Relaxed crystal structures

Al2HfS5 (R3m), relaxed in r2SCAN+rVV10:
{"group": "R3m", "cell": {"a": 3.591, "c": 89.201}, "sites": [["Al", "3a", 0, 0, 0], ["Al", "3a", 0, 0, 0.059], ["Al", "3a", 0, 0, 0.2922], ["Al", "3a", 0, 0, 0.7668], ["Hf", "3a", 0, 0, 0.2303], ["Hf", "3a", 0, 0, 0.4971], ["S", "3a", 0, 0, 0.0835], ["S", "3a", 0, 0, 0.1476], ["S", "3a", 0, 0, 0.3167], ["S", "3a", 0, 0, 0.3814], ["S", "3a", 0, 0, 0.4459], ["S", "3a", 0, 0, 0.5475], ["S", "3a", 0, 0, 0.6146], ["S", "3a", 0, 0, 0.6791], ["S", "3a", 0, 0, 0.8469], ["S", "3a", 0, 0, 0.9135]]}

Al2HfS5 (P-1), relaxed in r2SCAN+rVV10:
{"group": "P-1", "cell": {"a": 6.234, "b": 9.48, "c": 7.092, "alpha": 67.07, "beta": 73.12, "gamma": 108.74}, "sites": [["Al", "2i", 0.1791, 0.3914, 0.0045], ["Hf", "2i", 0.3818, 0.7929, 0.0137], ["Al", "2i", 0.8062, 0.8503, 0.3606], ["S", "2i", 0.2139, 0.8973, 0.2633], ["S", "2i", 0.4015, 0.315, 0.2342], ["S", "2i", 0.6005, 0.688, 0.2433], ["S", "2i", 0.8025, 0.1059, 0.2528], ["S", "2i", 0.0018, 0.5001, 0.2286]]}

Al2HfS5 (P-1), no spin, relaxed in r2SCAN+rVV10:
{"group": "P-1", "cell": {"a": 9.488, "b": 10.093, "c": 7.232, "alpha": 90.15, "beta": 102.53, "gamma": 105.29}, "sites": [["Al", "2i", 0.3147, 0.6996, 0.4522], ["Hf", "2i", 0.3111, 0.7038, 0.955], ["Al", "2i", 0.1255, 0.3967, 0.6154], ["Hf", "2i", 0.1046, 0.9051, 0.1619], ["Al", "2i", 0.294, 0.0736, 0.6935], ["Al", "2i", 0.3033, 0.3352, 0.1872], ["S", "2i", 0.098, 0.1508, 0.1473], ["S", "2i", 0.1191, 0.6604, 0.1595], ["S", "2i", 0.2897, 0.4504, 0.9229], ["S", "2i", 0.2937, 0.9479, 0.9498], ["S", "2i", 0.0899, 0.1586, 0.6341], ["S", "2i", 0.1136, 0.6315, 0.6274], ["S", "2i", 0.3067, 0.4597, 0.4456], ["S", "2i", 0.3085, 0.9408, 0.4523], ["S", "2i", 0.502, 0.2449, 0.2522], ["S", "2i", 0.4996, 0.2572, 0.7402]]}

Al2HfS5 (Cmc21), relaxed in r2SCAN+rVV10:
{"group": "Cmc2_1", "cell": {"a": 3.657, "b": 31.969, "c": 6.019}, "sites": [["Hf", "4a", 0, 0.1065, 0.275], ["Al", "4a", 0, 0.5693, 0.8449], ["Al", "4a", 0, 0.2288, 0.4014], ["S", "4a", 0, 0.0394, -0.0047], ["S", "4a", 0, 0.6328, 0.0145], ["S", "4a", 0, 0.5646, 0.4744], ["S", "4a", 0, 0.1649, 0.5239], ["S", "4a", 0, 0.2332, 0.0179]]}

Al2S3 (P-31m), no spin, relaxed in r2SCAN+rVV10:
{"group": "P-31m", "cell": {"a": 6.252, "c": 12.058}, "sites": [["Al", "2c", "1/3", "2/3", 0], ["Al", "6k", 0.3374, 0, 0.2825], ["S", "6k", 0.3396, 0, 0.1031], ["S", "6k", 0.6697, 0, 0.3646]]}

Al2HfS5 (P-3m1), relaxed in r2SCAN+rVV10:
{"group": "P-3m1", "cell": {"a": 7.203, "c": 29.371}, "sites": [["Al", "2d", "2/3", "1/3", 0.0354], ["Al", "6i", 0.1688, 0.8312, 0.0917], ["Al", "2c", 0, 0, 0.2121], ["Al", "6i", 0.4958, 0.5042, 0.2098], ["Hf", "2c", 0, 0, 0.3997], ["Hf", "6i", 0.5, 0.5, 0.3995], ["S", "2d", "1/3", "2/3", 0.0477], ["S", "6i", 0.8442, 0.1558, 0.0487], ["S", "2c", 0, 0, 0.1373], ["S", "6i", 0.4979, 0.5021, 0.1364], ["S", "2d", "1/3", "2/3", 0.2472], ["S", "6i", 0.8322, 0.1678, 0.243], ["S", "2d", "2/3", "1/3", 0.35], ["S", "6i", 0.1665, 0.8335, 0.3501], ["S", "2d", "1/3", "2/3", 0.4489], ["S", "6i", 0.8332, 0.1668, 0.449]]}

Al2HfS5 (I41/amd), relaxed in r2SCAN+rVV10:
{"group": "I4_1/amd", "origin": 1, "cell": {"a": 7.126, "c": 50.587}, "sites": [["Al", "8e", 0, 0, 0.5998], ["Hf", "16h", 0, 0.255, 0.5244], ["Al", "16h", 0, 0.2269, 0.9238], ["Al", "8c", 0, 0.25, 0.125], ["S", "16h", 0, 0.2497, 0.9715], ["S", "16h", 0, 0.2637, 0.1712], ["S", "16h", 0, 0.2613, 0.3745], ["S", "16h", 0, 0.2691, 0.5759], ["S", "16h", 0, 0.2496, 0.7751]]}

Al2HfS5 (I-4m2), relaxed in r2SCAN+rVV10:
{"group": "I-4m2", "cell": {"a": 7.124, "c": 50.466}, "sites": [["Al", "4f", 0, 0.5, 0.0467], ["Al", "4e", 0, 0, 0.5983], ["Al", "8i", 0, 0.2725, 0.5249], ["Al", "8i", 0, 0.248, 0.9272], ["Al", "8i", 0, 0.227, 0.1218], ["Hf", "8i", 0, 0.2534, 0.3263], ["Hf", "8i", 0, 0.2522, 0.7239], ["S", "8i", 0, 0.2641, 0.9733], ["S", "8i", 0, 0.2613, 0.5727], ["S", "8i", 0, 0.2692, 0.3779], ["S", "8i", 0, 0.2499, 0.1696], ["S", "8i", 0, 0.2478, 0.7746], ["S", "8i", 0, 0.2405, 0.0732], ["S", "8i", 0, 0.2292, 0.4773], ["S", "8i", 0, 0.2503, 0.6736], ["S", "8i", 0, 0.2359, 0.8809], ["S", "8i", 0, 0.2519, 0.2766]]}

Al2HfS5 (R3m), relaxed in r2SCAN+rVV10:
{"group": "R3m", "cell": {"a": 3.59, "c": 44.327}, "sites": [["Al", "3a", 0, 0, 0.0219], ["Al", "3a", 0, 0, 0.7713], ["Hf", "3a", 0, 0, 0.8974], ["S", "3a", 0, 0, 0.3332], ["S", "3a", 0, 0, 0.0711], ["S", "3a", 0, 0, 0.463], ["S", "3a", 0, 0, 0.1982], ["S", "3a", 0, 0, 0.5973]]}

Al2HfS5 (P63mc), relaxed in r2SCAN+rVV10:
{"group": "P6_3mc", "cell": {"a": 3.589, "c": 29.559}, "sites": [["Al", "2b", "1/3", "2/3", 0.0328], ["Al", "2b", "1/3", "2/3", 0.6571], ["Hf", "2b", "1/3", "2/3", 0.846], ["S", "2b", "1/3", "2/3", 0.4997], ["S", "2b", "1/3", "2/3", 0.1067], ["S", "2a", 0, 0, 0.1945], ["S", "2b", "1/3", "2/3", 0.2973], ["S", "2a", 0, 0, 0.3958]]}

Al2HfS5 (C2/m), relaxed in r2SCAN+rVV10:
{"group": "C2/m", "cell": {"a": 23.529, "b": 3.617, "c": 10.125, "beta": 130.52}, "sites": [["Hf", "4i", 0.5981, 0, 0.4086], ["Al", "4i", 0.1948, 0, 0.7873], ["Al", "4i", 0.8937, 0, 0.9702], ["S", "4i", 0.3917, 0, 0.8382], ["S", "4i", -0.0017, 0, 0.2524], ["S", "4i", 0.6081, 0, 0.6669], ["S", "4i", 0.2095, 0, 0.0532], ["S", "4i", 0.8057, 0, 0.4502]]}
